Relaxed structures: La2PdAs2

Hydrostatic pressure was applied to La2PdAs2. The atoms and the lattice relaxed at each pressure.

La2PdAs2 (P63/mmc), relaxed in WC (Quantum ESPRESSO):
{"group": "P6_3/mmc", "cell": {"a": 4.368, "c": 14.928}, "sites": [["As", "2a", 0, 0, 0], ["As", "2c", "1/3", "2/3", 0.25], ["La", "4f", "1/3", "2/3", 0.6178], ["Pd", "2b", 0, 0, 0.25]]}

La2PdAs2 (P63/mmc), relaxed in r2SCAN+SOC (VASP):
{"group": "P6_3/mmc", "cell": {"a": 4.399, "c": 15.145}, "sites": [["As", "2a", 0, 0, 0], ["As", "2c", "1/3", "2/3", 0.25], ["La", "4f", "1/3", "2/3", 0.6181], ["Pd", "2b", 0, 0, 0.25]]}

La2PdAs2 (P63/mmc), relaxed in r2SCAN-L (VASP):
{"group": "P6_3/mmc", "cell": {"a": 4.41, "c": 15.077}, "sites": [["As", "2a", 0, 0, 0], ["As", "2c", "1/3", "2/3", 0.25], ["La", "4f", "1/3", "2/3", 0.6184], ["Pd", "2b", 0, 0, 0.25]]}

La2PdAs2 (P63/mmc), at 0.5 GPa, relaxed in r2SCAN (VASP):
{"group": "P6_3/mmc", "cell": {"a": 4.392, "c": 15.113}, "sites": [["As", "2a", 0, 0, 0], ["As", "2c", "1/3", "2/3", 0.25], ["La", "4f", "1/3", "2/3", 0.618], ["Pd", "2b", 0, 0, 0.25]]}

La2PdAs2 (P63/mmc), at 0.5 GPa, relaxed in PBEsol (VASP):
{"group": "P6_3/mmc", "cell": {"a": 4.349, "c": 14.87}, "sites": [["As", "2a", 0, 0, 0], ["As", "2c", "1/3", "2/3", 0.25], ["La", "4f", "1/3", "2/3", 0.6178], ["Pd", "2b", 0, 0, 0.25]]}

La2PdAs2 (P63/mmc), at 0.5 GPa, relaxed in WC (Quantum ESPRESSO):
{"group": "P6_3/mmc", "cell": {"a": 4.362, "c": 14.886}, "sites": [["As", "2a", 0, 0, 0], ["As", "2c", "1/3", "2/3", 0.25], ["La", "4f", "1/3", "2/3", 0.6177], ["Pd", "2b", 0, 0, 0.25]]}

La2PdAs2 (P63/mmc), at 1 GPa, relaxed in r2SCAN (VASP):
{"group": "P6_3/mmc", "cell": {"a": 4.385, "c": 15.074}, "sites": [["As", "2a", 0, 0, 0], ["As", "2c", "1/3", "2/3", 0.25], ["La", "4f", "1/3", "2/3", 0.618], ["Pd", "2b", 0, 0, 0.25]]}

La2PdAs2 (P63/mmc), at 1 GPa, relaxed in PBEsol (VASP):
{"group": "P6_3/mmc", "cell": {"a": 4.343, "c": 14.829}, "sites": [["As", "2a", 0, 0, 0], ["As", "2c", "1/3", "2/3", 0.25], ["La", "4f", "1/3", "2/3", 0.6178], ["Pd", "2b", 0, 0, 0.25]]}

La2PdAs2 (P63/mmc), at 1 GPa, relaxed in WC (Quantum ESPRESSO):
{"group": "P6_3/mmc", "cell": {"a": 4.356, "c": 14.844}, "sites": [["As", "2a", 0, 0, 0], ["As", "2c", "1/3", "2/3", 0.25], ["La", "4f", "1/3", "2/3", 0.6176], ["Pd", "2b", 0, 0, 0.25]]}

La2PdAs2 (P63/mmc), at 1.5 GPa, relaxed in r2SCAN (VASP):
{"group": "P6_3/mmc", "cell": {"a": 4.379, "c": 15.035}, "sites": [["As", "2a", 0, 0, 0], ["As", "2c", "1/3", "2/3", 0.25], ["La", "4f", "1/3", "2/3", 0.6179], ["Pd", "2b", 0, 0, 0.25]]}

La2PdAs2 (P63/mmc), at 1.5 GPa, relaxed in PBEsol (VASP):
{"group": "P6_3/mmc", "cell": {"a": 4.337, "c": 14.788}, "sites": [["As", "2a", 0, 0, 0], ["As", "2c", "1/3", "2/3", 0.25], ["La", "4f", "1/3", "2/3", 0.6177], ["Pd", "2b", 0, 0, 0.25]]}

La2PdAs2 (P63/mmc), at 1.5 GPa, relaxed in WC (Quantum ESPRESSO):
{"group": "P6_3/mmc", "cell": {"a": 4.35, "c": 14.804}, "sites": [["As", "2a", 0, 0, 0], ["As", "2c", "1/3", "2/3", 0.25], ["La", "4f", "1/3", "2/3", 0.6176], ["Pd", "2b", 0, 0, 0.25]]}

La2PdAs2 (P63/mmc), at 1.5 GPa, relaxed in r2SCAN+SOC (VASP):
{"group": "P6_3/mmc", "cell": {"a": 4.378, "c": 15.026}, "sites": [["As", "2a", 0, 0, 0], ["As", "2c", "1/3", "2/3", 0.25], ["La", "4f", "1/3", "2/3", 0.618], ["Pd", "2b", 0, 0, 0.25]]}

La2PdAs2 (P63/mmc), at 1.5 GPa, relaxed in r2SCAN-L (VASP):
{"group": "P6_3/mmc", "cell": {"a": 4.388, "c": 14.958}, "sites": [["As", "2a", 0, 0, 0], ["As", "2c", "1/3", "2/3", 0.25], ["La", "4f", "1/3", "2/3", 0.6175], ["Pd", "2b", 0, 0, 0.25]]}
